Relaxed structures from a DFT study of F on O's site in amorphous InGaZnO4 (cooled at 3 K/ps)

They can include metastable forms and reference structures, such as a clean host or a free molecule. Learned potentials proposed many of the starting structures, and made any amorphous part.

A periodic cell (FGa24In24O95Zn24, charge +1), relaxed in r2SCAN:
168
Lattice="12.854 0 0 0 12.854 0 0 0 12.854" pbc="T T T"
O 0.245 7.831 0.105
In 6.113 11.859 0.412
O 10.289 0.232 0.501
O 12.602 2.398 0.471
O 5.148 2.788 0.646
Zn 1.362 6.148 0.832
In 11.741 11.574 0.753
O 1.794 12.781 0.772
Ga 11.934 4.074 0.856
Ga 1.766 8.845 1.014
O 10.536 9.946 0.971
O 7.921 10.873 1.026
O 7.371 6.899 1.14
O 10.307 7.155 1.081
In 5.503 6.019 1.247
Ga 11.687 8.495 1.174
In 3.674 0.941 1.277
O 0.357 10.095 1.292
O 2.49 2.704 1.441
Zn 9.721 1.761 1.529
O 7.908 2.645 1.491
In 7.064 8.914 1.631
Zn 8.626 4.534 1.655
O 3.445 5.306 1.678
O 2.913 10.142 1.784
O 10.449 3.627 1.874
O 0.151 5.119 1.879
O 5.562 0.387 2.043
In 0.79 1.588 2.058
O 4.914 7.89 2.131
O 1.778 7.462 2.307
O 5.791 10.475 2.442
O 12.513 12.599 2.468
In 6.019 2.618 2.615
Zn 9.014 10.824 2.662
In 1.441 11.367 2.652
O 6.079 4.763 2.799
Ga 4.295 9.524 2.775
Zn 3.438 6.814 3.024
O 2.391 0.346 3.123
Zn 2.974 3.963 3.063
O 11.868 8.22 3.085
O 8.628 8.895 3.088
In 9.996 7.026 3.218
O 10.223 1.164 3.369
O 8.662 5.439 3.388
Zn 6.108 12.095 3.571
O 4.173 2.549 3.672
In 0.335 6.33 3.651
O 12.839 2.516 3.752
In 11.049 3.592 3.934
Ga 11.39 12.697 3.911
O 10.526 10.998 4.049
O 7.98 12.084 3.956
Ga 6.973 5.702 4.11
O 11.347 5.609 4.24
Ga 3.55 0.994 4.385
O 0.531 10.431 4.407
O 6.766 2.019 4.451
O 1.812 4.729 4.518
Ga 11.592 9.444 4.525
O 3.699 9.461 4.526
In 8.604 1.298 4.64
O 3.979 6.36 4.75
O 6.728 7.467 4.673
O 4.58 12.376 4.785
Zn 8.28 8.541 4.988
Zn 1.261 2.926 5.13
O 10.212 8.005 5.202
Zn 1.86 9.129 5.158
O 1.198 7.372 5.254
O 9.893 2.891 5.512
Zn 8.943 11.379 5.485
O 12.126 0.163 5.565
O 6.674 4.876 5.727
In 4.917 8.003 5.696
O 2.441 1.495 5.756
Ga 2.463 6.09 5.852
Zn 6.27 3.01 5.981
Ga 3.989 11.187 6.048
O 9.198 0.226 6.345
O 11.758 9.848 6.39
In 0.281 11.442 6.432
Zn 10.93 1.288 6.524
O 8.578 9.798 6.532
O 5.279 9.983 6.525
Zn 10.538 6.749 6.636
O 2.262 10.611 6.607
F 0.175 2.95 6.809
O 3.462 7.288 7.144
O 4.884 2.614 7.223
Ga 6.92 5.838 7.247
Ga 3.449 1.521 7.294
O 11.309 5.176 7.345
O 1.547 5.44 7.387
In 9.559 3.895 7.48
O 6.29 7.616 7.461
Ga 10.278 9.629 7.486
O 3.903 12.542 7.522
O 7.664 2.662 7.57
O 8.715 5.87 7.557
Ga 0.039 4.521 7.842
In 6.836 9.768 7.79
Zn 8.119 0.759 7.876
O 10.77 2.271 8.073
O 6.933 11.973 8.197
O 10.25 7.99 8.301
O 2.348 2.318 8.493
Zn 1.797 7.036 8.532
O 10.244 11.138 8.494
O 0.553 12.036 8.514
O 5.872 5.102 8.611
In 4.732 6.932 8.811
In 2.359 10.829 8.824
Ga 5.246 12.293 8.843
In 6.047 2.956 8.941
O 1.884 8.838 9.169
In 0.709 1.394 9.257
Zn 8.757 6.969 9.26
Zn 2.651 4.021 9.481
Zn 8.568 11.456 9.531
O 0.504 3.921 9.575
O 4.333 10.877 9.595
O 8.811 0.688 9.712
O 5.183 1.076 9.664
O 9.678 3.934 9.702
O 3.114 5.915 9.704
O 7.566 9.72 9.684
Ga 10.108 2.075 9.797
Zn 11.272 7.787 10.005
In 11.633 11.517 10.019
O 11.763 1.02 10.148
O 0.169 6.803 10.056
O 7.124 6.989 10.283
O 4.822 8.255 10.469
O 2.128 0.521 10.59
O 11.957 9.515 10.557
O 6.781 3.492 10.776
Ga 3.832 1.218 10.915
Ga 0.31 5.196 10.945
Zn 6.45 5.346 10.899
O 9.887 6.707 10.926
O 3.551 3.03 10.962
In 0.941 8.692 11.037
Ga 6.675 8.717 10.988
Ga 9.935 4.815 11.246
Ga 3.995 9.804 11.244
O 2.228 10.613 11.182
O 9.703 11.513 11.199
Zn 3.442 6.706 11.481
O 9.8 2.118 11.709
Ga 9.099 0.341 11.768
O 12.638 12.125 11.827
Ga 1.65 12.196 11.93
O 11.677 4.699 11.966
Zn 11.682 1.323 12.103
O 1.816 5.255 12.053
O 4.912 5.577 12.155
O 5.601 10.058 12.171
O 4.339 0.103 12.316
O 7.339 0.408 12.256
O 2.787 8.372 12.282
O 8.08 8.633 12.275
In 6.951 2.422 12.466
Zn 9.146 10.207 12.477
O 8.666 5.051 12.585
Ga 8.87 6.968 12.719
In 3.456 3.957 12.809

A periodic cell (FGa24In24O95Zn24, charge +1), relaxed in HSE06:
168
Lattice="12.854 0 0 0 12.854 0 0 0 12.854" pbc="T T T"
O 0.223 7.86 0.109
In 6.113 11.86 0.392
O 10.283 0.221 0.504
O 12.6 2.378 0.483
O 5.133 2.785 0.665
Zn 1.285 6.177 0.804
In 11.748 11.589 0.762
O 1.814 12.773 0.773
Ga 11.932 4.05 0.856
Ga 1.761 8.849 1.02
O 10.544 9.975 0.979
O 7.9 10.866 1.029
O 7.341 6.932 1.106
O 10.293 7.189 1.088
Ga 11.674 8.516 1.185
In 3.679 0.946 1.277
In 5.5 6.024 1.259
O 0.363 10.113 1.29
O 2.487 2.691 1.444
Zn 9.716 1.748 1.533
O 7.896 2.642 1.464
In 7.069 8.918 1.641
Zn 8.631 4.523 1.65
O 3.477 5.283 1.697
O 2.898 10.124 1.82
O 10.45 3.609 1.882
O 0.135 5.112 1.872
O 5.56 0.371 2.022
In 0.795 1.585 2.064
O 4.898 7.874 2.139
O 1.763 7.446 2.291
O 5.786 10.447 2.441
O 12.517 12.602 2.473
In 6.027 2.626 2.616
In 1.44 11.372 2.65
Zn 9 10.83 2.67
O 6.111 4.766 2.79
Ga 4.294 9.505 2.784
Zn 3.423 6.801 3.02
O 2.38 0.344 3.123
Zn 2.993 3.951 3.071
O 11.862 8.232 3.087
O 8.622 8.9 3.091
In 10.009 7.032 3.218
O 10.21 1.137 3.373
O 8.662 5.471 3.368
Zn 6.099 12.077 3.549
In 0.344 6.314 3.644
O 4.187 2.522 3.652
O 12.833 2.515 3.748
In 11.055 3.597 3.932
Ga 11.395 12.692 3.915
O 7.969 12.085 3.961
Ga 6.984 5.707 4.112
O 10.527 11.001 4.055
O 11.357 5.605 4.209
Ga 3.547 0.982 4.377
O 6.793 2.051 4.442
O 0.532 10.436 4.408
O 1.814 4.728 4.509
O 3.712 9.436 4.533
Ga 11.586 9.447 4.525
In 8.605 1.295 4.637
O 6.723 7.463 4.687
O 3.968 6.364 4.756
O 4.567 12.358 4.766
Zn 8.281 8.536 4.986
Zn 1.251 2.93 5.13
Zn 1.867 9.132 5.137
O 1.201 7.373 5.226
O 10.21 7.996 5.2
O 9.898 2.896 5.497
Zn 8.944 11.386 5.483
O 12.126 0.148 5.572
O 2.468 1.523 5.748
O 6.688 4.888 5.731
In 4.914 7.993 5.703
Ga 2.456 6.098 5.847
Zn 6.282 3.021 5.986
Ga 4 11.194 6.057
O 9.188 0.236 6.337
O 11.753 9.851 6.386
In 0.283 11.429 6.422
Zn 10.92 1.298 6.506
O 8.578 9.804 6.532
O 5.275 9.978 6.533
O 2.268 10.627 6.605
Zn 10.524 6.754 6.659
F 0.177 2.967 6.813
O 3.47 7.284 7.149
O 4.894 2.634 7.235
Ga 3.463 1.542 7.29
O 11.304 5.169 7.338
Ga 6.918 5.841 7.254
O 1.526 5.463 7.369
In 9.563 3.895 7.49
O 6.284 7.614 7.467
Ga 10.276 9.633 7.485
O 3.933 12.568 7.493
O 7.666 2.668 7.581
O 8.71 5.859 7.573
Ga 0.038 4.532 7.844
In 6.835 9.773 7.779
Zn 8.13 0.762 7.885
O 10.742 2.267 8.063
O 6.928 11.974 8.208
O 10.249 7.999 8.302
O 2.342 2.292 8.502
Zn 1.804 7.028 8.541
O 10.249 11.128 8.505
O 0.574 12.01 8.501
O 5.877 5.107 8.619
In 4.728 6.928 8.809
In 2.353 10.797 8.81
Ga 5.239 12.306 8.835
In 6.061 2.965 8.942
In 0.747 1.305 9.239
O 1.886 8.832 9.179
Zn 8.757 6.96 9.274
Zn 2.627 4.006 9.519
Zn 8.565 11.449 9.534
O 0.515 3.962 9.572
O 4.307 10.895 9.575
O 8.823 0.689 9.715
O 5.17 1.089 9.657
O 9.691 3.93 9.716
O 3.122 5.912 9.705
O 7.549 9.716 9.666
Ga 10.126 2.07 9.792
Zn 11.278 7.803 10.004
In 11.618 11.514 10.034
O 11.794 0.994 10.108
O 0.172 6.822 10.079
O 7.125 6.981 10.301
O 4.824 8.259 10.458
O 11.978 9.529 10.55
O 2.139 0.501 10.604
O 6.752 3.478 10.795
Ga 3.829 1.221 10.918
Ga 0.31 5.209 10.947
Zn 6.432 5.342 10.917
O 9.899 6.713 10.924
O 3.519 3.023 11.001
In 0.945 8.699 11.041
Ga 6.678 8.715 10.98
Ga 9.949 4.829 11.249
Ga 3.996 9.807 11.221
O 2.233 10.606 11.188
O 9.7 11.515 11.199
Zn 3.439 6.701 11.486
O 9.862 2.092 11.691
Ga 9.112 0.348 11.763
O 12.638 12.134 11.836
Ga 1.653 12.181 11.939
O 11.686 4.698 11.972
Zn 11.711 1.306 12.082
O 1.813 5.264 12.061
O 5.595 10.079 12.143
O 4.903 5.575 12.178
O 4.361 0.132 12.321
O 7.351 0.408 12.252
O 2.767 8.368 12.283
O 8.092 8.643 12.252
In 6.894 2.391 12.47
Zn 9.146 10.218 12.495
O 8.69 5.074 12.591
Ga 8.867 6.984 12.717
In 3.441 3.963 12.834

A periodic cell (FGa24In24O95Zn24, charge -1), relaxed in r2SCAN:
168
Lattice="12.854 0 0 0 12.854 0 0 0 12.854" pbc="T T T"
O 0.245 7.825 0.128
O 10.296 0.258 0.446
In 6.105 11.908 0.36
O 12.574 2.392 0.501
O 5.178 2.83 0.605
In 11.744 11.586 0.71
O 1.777 12.797 0.729
Ga 11.926 4.084 0.837
Zn 1.331 6.16 0.798
Ga 1.769 8.857 1.023
O 10.523 9.975 0.966
O 7.903 10.904 0.991
O 7.353 6.916 1.088
O 10.293 7.181 1.057
In 3.65 0.958 1.238
In 5.495 6.026 1.221
Ga 11.675 8.52 1.155
O 0.349 10.1 1.276
O 2.471 2.719 1.422
Zn 9.725 1.788 1.486
O 7.914 2.664 1.465
In 7.044 8.932 1.586
Zn 8.624 4.55 1.677
O 3.451 5.308 1.672
O 2.907 10.169 1.769
O 10.451 3.65 1.881
O 0.137 5.13 1.858
O 5.547 0.399 1.994
In 0.783 1.615 2.095
O 4.91 7.906 2.1
O 1.787 7.463 2.289
O 5.79 10.486 2.433
O 12.498 12.611 2.42
In 6.019 2.643 2.568
Zn 8.975 10.833 2.634
In 1.427 11.387 2.638
O 6.098 4.793 2.781
Ga 4.29 9.54 2.753
Zn 3.439 6.809 3.013
O 2.372 0.37 3.096
Zn 2.905 3.974 3.094
O 11.859 8.249 3.064
O 8.6 8.901 3.052
In 9.997 7.059 3.202
O 10.195 1.151 3.305
O 8.65 5.486 3.387
Zn 6.082 12.122 3.543
O 4.175 2.575 3.582
In 0.352 6.349 3.639
O 0.018 2.542 3.8
Ga 11.339 12.663 3.833
In 11.091 3.62 3.935
O 7.955 12.101 3.948
O 10.481 10.976 3.982
Ga 6.959 5.742 4.106
O 11.347 5.647 4.211
Ga 3.51 1.07 4.355
O 6.796 2.07 4.401
O 0.523 10.482 4.386
O 1.784 4.819 4.473
O 3.691 9.485 4.493
Ga 11.63 9.495 4.494
In 8.621 1.318 4.621
O 3.993 6.393 4.741
O 6.719 7.51 4.652
O 4.542 12.433 4.732
Zn 8.284 8.563 4.966
O 1.181 7.46 5.219
O 10.193 8.008 5.194
Zn 1.85 9.216 5.173
Zn 0.996 3.019 5.441
O 12.012 0.085 5.48
O 9.893 2.911 5.474
Zn 8.948 11.4 5.466
O 2.464 1.675 5.707
O 6.657 4.933 5.731
In 4.918 8.069 5.655
Ga 2.451 6.183 5.826
Zn 6.333 3.047 5.946
Ga 3.992 11.276 6.045
O 9.188 0.247 6.336
O 11.727 9.89 6.338
Zn 10.981 1.273 6.511
O 8.567 9.818 6.51
O 5.301 10.063 6.468
Zn 10.606 6.748 6.59
O 2.272 10.678 6.591
In 0.239 11.541 6.564
O 3.447 7.432 7.077
Ga 3.443 1.591 7.246
O 4.959 2.592 7.162
Ga 0.124 4.295 7.343
O 11.355 5.194 7.318
O 1.532 5.547 7.336
Ga 6.89 5.879 7.269
F 0.579 0.717 7.489
In 9.611 3.932 7.455
O 6.27 7.667 7.457
Ga 10.278 9.62 7.451
O 3.942 12.621 7.469
O 7.698 2.707 7.555
O 8.688 5.876 7.564
In 6.827 9.813 7.769
Zn 8.117 0.798 7.861
O 10.833 2.307 8.022
O 6.929 12.014 8.201
O 10.274 7.989 8.291
O 10.218 11.105 8.495
O 2.542 2.41 8.56
O 5.799 5.162 8.613
Zn 1.639 6.965 8.591
O 0.4 11.269 8.657
In 4.629 7.047 8.752
In 2.36 10.66 8.812
Ga 5.22 12.33 8.82
In 6.041 2.975 8.898
Zn 8.778 6.95 9.243
In 0.713 1.734 9.3
O 2.055 8.675 9.316
Zn 2.724 4.094 9.448
O 0.557 3.921 9.481
O 4.33 10.874 9.547
Zn 8.565 11.48 9.505
O 8.852 0.719 9.68
O 5.2 1.098 9.673
O 9.699 3.934 9.671
O 3.116 5.949 9.695
O 7.549 9.753 9.666
Ga 10.165 2.092 9.762
Zn 11.252 7.75 10.021
In 11.643 11.396 10.025
O 0.149 6.8 10.087
O 11.792 1.107 10.17
O 7.165 7.005 10.288
O 2.076 0.563 10.524
O 4.847 8.275 10.471
O 6.779 3.547 10.719
Zn 6.336 5.392 10.788
O 11.866 9.425 10.756
Ga 3.787 1.255 10.856
Ga 0.302 5.136 10.867
O 9.871 6.664 10.929
O 3.539 3.06 10.989
Ga 6.69 8.724 10.961
In 0.919 8.688 11.075
Ga 9.916 4.763 11.249
Ga 3.99 9.805 11.249
O 2.243 10.613 11.203
O 9.687 11.532 11.176
Zn 3.402 6.716 11.475
Ga 9.101 0.38 11.72
O 9.753 2.18 11.7
O 12.631 12.11 11.789
O 11.679 4.656 11.928
Ga 1.641 12.229 11.87
O 1.792 5.257 12.025
Zn 11.683 1.341 12.09
O 4.888 5.604 12.13
O 7.338 0.457 12.214
O 5.598 10.089 12.164
O 4.306 0.134 12.267
O 2.796 8.373 12.309
O 8.089 8.654 12.255
In 6.99 2.49 12.416
Zn 9.148 10.229 12.458
O 8.681 5.032 12.607
Ga 8.86 6.961 12.684
In 3.443 3.976 12.817

A periodic cell (FGa24In24O95Zn24, charge -1), relaxed in HSE06:
168
Lattice="12.854 0 0 0 12.854 0 0 0 12.854" pbc="T T T"
O 0.218 7.854 0.131
In 6.102 11.908 0.335
O 10.301 0.253 0.438
O 12.575 2.383 0.515
O 5.164 2.818 0.621
In 11.758 11.603 0.704
O 1.788 12.786 0.72
Ga 11.918 4.066 0.845
Zn 1.249 6.187 0.77
Ga 1.76 8.857 1.031
O 10.533 10.009 0.967
O 7.877 10.896 0.996
O 7.326 6.952 1.066
O 10.28 7.218 1.07
In 3.651 0.954 1.228
In 5.495 6.031 1.237
Ga 11.662 8.546 1.17
O 0.352 10.114 1.277
O 2.474 2.7 1.426
O 7.898 2.659 1.437
Zn 9.713 1.775 1.485
In 7.049 8.937 1.605
Zn 8.626 4.538 1.674
O 3.491 5.276 1.7
O 2.891 10.149 1.808
O 10.448 3.632 1.892
O 0.117 5.126 1.854
O 5.537 0.372 1.97
In 0.788 1.614 2.097
O 4.886 7.887 2.109
O 1.77 7.441 2.272
O 5.785 10.448 2.445
O 12.502 12.615 2.418
In 6.024 2.648 2.567
Zn 8.962 10.842 2.642
In 1.424 11.391 2.633
O 6.136 4.791 2.77
Ga 4.285 9.516 2.767
Zn 3.422 6.792 3.012
O 2.364 0.366 3.088
Zn 2.93 3.96 3.108
O 11.852 8.268 3.072
O 8.597 8.91 3.057
In 10.013 7.066 3.209
O 10.176 1.118 3.299
O 8.656 5.515 3.368
Zn 6.073 12.1 3.52
O 4.192 2.546 3.575
In 0.366 6.33 3.637
O 0.007 2.537 3.79
Ga 11.347 12.663 3.832
In 11.098 3.629 3.935
O 10.485 10.984 3.985
O 7.943 12.1 3.952
Ga 6.974 5.746 4.105
O 11.361 5.645 4.183
Ga 3.511 1.049 4.344
O 6.826 2.098 4.388
O 0.527 10.491 4.385
O 1.789 4.819 4.466
O 3.7 9.456 4.505
Ga 11.634 9.511 4.489
In 8.625 1.313 4.616
O 3.983 6.393 4.749
O 6.711 7.505 4.66
O 4.528 12.407 4.713
Zn 8.281 8.557 4.965
O 1.19 7.46 5.197
O 10.181 7.993 5.197
Zn 1.854 9.222 5.161
Zn 1.005 3.001 5.431
O 12.015 0.078 5.481
O 9.903 2.91 5.457
Zn 8.951 11.407 5.462
O 2.494 1.683 5.7
O 6.677 4.94 5.729
In 4.914 8.055 5.664
Ga 2.447 6.189 5.827
Zn 6.346 3.055 5.945
Ga 4 11.281 6.058
O 9.184 0.255 6.324
O 11.722 9.895 6.331
Zn 10.979 1.292 6.49
O 8.566 9.824 6.509
O 5.292 10.053 6.482
Zn 10.576 6.752 6.62
O 2.273 10.697 6.596
In 0.235 11.541 6.562
O 3.461 7.417 7.09
Ga 3.465 1.612 7.241
O 4.975 2.615 7.17
Ga 0.118 4.304 7.32
O 11.342 5.183 7.306
O 1.512 5.563 7.325
Ga 6.89 5.879 7.271
Ga 10.276 9.619 7.444
O 3.981 12.648 7.439
F 0.58 0.725 7.492
In 9.61 3.928 7.468
O 6.271 7.662 7.46
O 7.704 2.708 7.565
O 8.683 5.863 7.582
In 6.828 9.818 7.757
Zn 8.142 0.797 7.87
O 10.796 2.299 8.017
O 6.929 12.013 8.212
O 10.27 7.995 8.291
O 10.223 11.089 8.504
O 2.562 2.404 8.567
O 5.808 5.161 8.617
Zn 1.647 6.95 8.611
O 0.395 11.273 8.646
In 4.64 7.04 8.756
In 2.338 10.64 8.802
Ga 5.218 12.342 8.811
In 6.06 2.981 8.898
In 0.735 1.74 9.298
Zn 8.77 6.945 9.258
O 2.04 8.677 9.319
O 0.58 3.918 9.499
Zn 2.724 4.088 9.48
O 4.298 10.896 9.522
Zn 8.567 11.465 9.51
O 7.53 9.745 9.647
O 8.871 0.717 9.685
O 5.192 1.109 9.664
O 9.711 3.937 9.687
O 3.133 5.951 9.701
Ga 10.181 2.097 9.769
Zn 11.262 7.743 10.015
In 11.646 11.374 10.022
O 0.158 6.791 10.107
O 11.821 1.142 10.166
O 7.152 6.998 10.3
O 2.075 0.572 10.532
O 4.843 8.286 10.46
O 6.756 3.53 10.737
O 11.89 9.418 10.733
Zn 6.328 5.383 10.812
Ga 3.782 1.266 10.85
Ga 0.308 5.126 10.878
O 9.876 6.671 10.927
O 3.521 3.062 11.024
Ga 6.689 8.724 10.955
In 0.924 8.685 11.08
Ga 3.991 9.824 11.214
O 2.246 10.615 11.198
O 9.688 11.53 11.174
Ga 9.925 4.78 11.257
Zn 3.409 6.719 11.485
Ga 9.111 0.382 11.707
O 9.777 2.168 11.697
O 12.629 12.101 11.775
O 11.684 4.655 11.939
Ga 1.637 12.228 11.861
O 1.793 5.261 12.04
Zn 11.683 1.351 12.085
O 5.587 10.116 12.132
O 7.347 0.448 12.206
O 4.884 5.604 12.157
O 8.095 8.663 12.234
O 4.319 0.159 12.261
O 2.767 8.372 12.308
In 6.938 2.453 12.417
Zn 9.142 10.242 12.475
O 8.702 5.063 12.618
Ga 8.859 6.982 12.691
In 3.433 3.981 12.844
